Relaxed structures: Ag(001) on TiO2(101) (rutile structure)

The metal film is strained to fit the substrate, and the learned potential PET-MAD placed it. DFT then relaxed the substrate's upper half and the film's two nearest planes, with the rest of the film rigid.

The substrate's slab alone (32 O and 16 Ti atoms), relaxed in r2SCAN+rVV10:
48
Lattice="-5.4516 0 0 0 -9.1667 0 0 0 28.3068" pbc="T T F"
O -4.374 -5.907 5.5
O -1.648 -5.552 5.5
O -4.374 -1.323 5.5
O -1.648 -0.968 5.5
Ti -0.374 -6.633 6.308
Ti -3.099 -4.825 6.308
Ti -0.374 -2.05 6.308
Ti -3.099 -0.242 6.308
O -4.751 -8.261 6.947
O -2.025 -7.781 6.947
O -4.751 -3.677 6.947
O -2.025 -3.198 6.947
O -0.508 -5.957 7.987
O -3.234 -5.501 7.987
O -0.508 -1.374 7.987
O -3.234 -0.917 7.987
Ti -4.836 -9.01 8.648
Ti -2.11 -7.032 8.649
Ti -4.836 -4.426 8.648
Ti -2.11 -2.449 8.649
O -0.896 -8.27 9.462
O -3.622 -7.772 9.462
O -0.896 -3.686 9.462
O -3.622 -3.189 9.462
O -2.087 -5.986 10.417
O -4.813 -5.472 10.417
O -2.087 -1.403 10.417
O -4.813 -0.889 10.417
Ti -3.609 -6.717 11.237
Ti -0.883 -4.74 11.237
Ti -3.609 -2.134 11.237
Ti -0.883 -0.157 11.237
O -2.482 -8.25 11.9
O -5.208 -7.791 11.9
O -2.482 -3.667 11.9
O -5.208 -3.208 11.9
O -3.692 -5.969 12.939
O -0.966 -5.489 12.939
O -3.692 -1.385 12.939
O -0.966 -0.906 12.939
Ti -2.616 -8.925 13.58
Ti -5.341 -7.117 13.58
Ti -2.616 -4.341 13.58
Ti -5.341 -2.533 13.58
O -4.068 -8.198 14.387
O -1.342 -7.843 14.387
O -4.068 -3.615 14.387
O -1.342 -3.26 14.387

The strained film alone (24 Ag atoms), relaxed in r2SCAN+rVV10:
24
Lattice="-5.4516 0 0 0 -9.1667 0 0 0 28.3068" pbc="T T F"
Ag -4.244 -8.777 16.599
Ag -1.518 -8.777 16.599
Ag -4.244 -5.721 16.599
Ag -1.518 -5.721 16.599
Ag -4.244 -2.666 16.599
Ag -1.518 -2.666 16.599
Ag -2.88 -7.25 18.62
Ag -0.155 -7.25 18.62
Ag -2.88 -4.195 18.62
Ag -0.155 -4.195 18.62
Ag -2.88 -1.139 18.62
Ag -0.155 -1.139 18.62
Ag -4.243 -8.778 20.693
Ag -1.517 -8.778 20.693
Ag -4.243 -5.723 20.693
Ag -1.517 -5.723 20.693
Ag -4.243 -2.667 20.693
Ag -1.517 -2.667 20.693
Ag -2.88 -7.25 22.731
Ag -0.154 -7.25 22.731
Ag -2.88 -4.195 22.731
Ag -0.154 -4.195 22.731
Ag -2.88 -1.139 22.731
Ag -0.154 -1.139 22.731
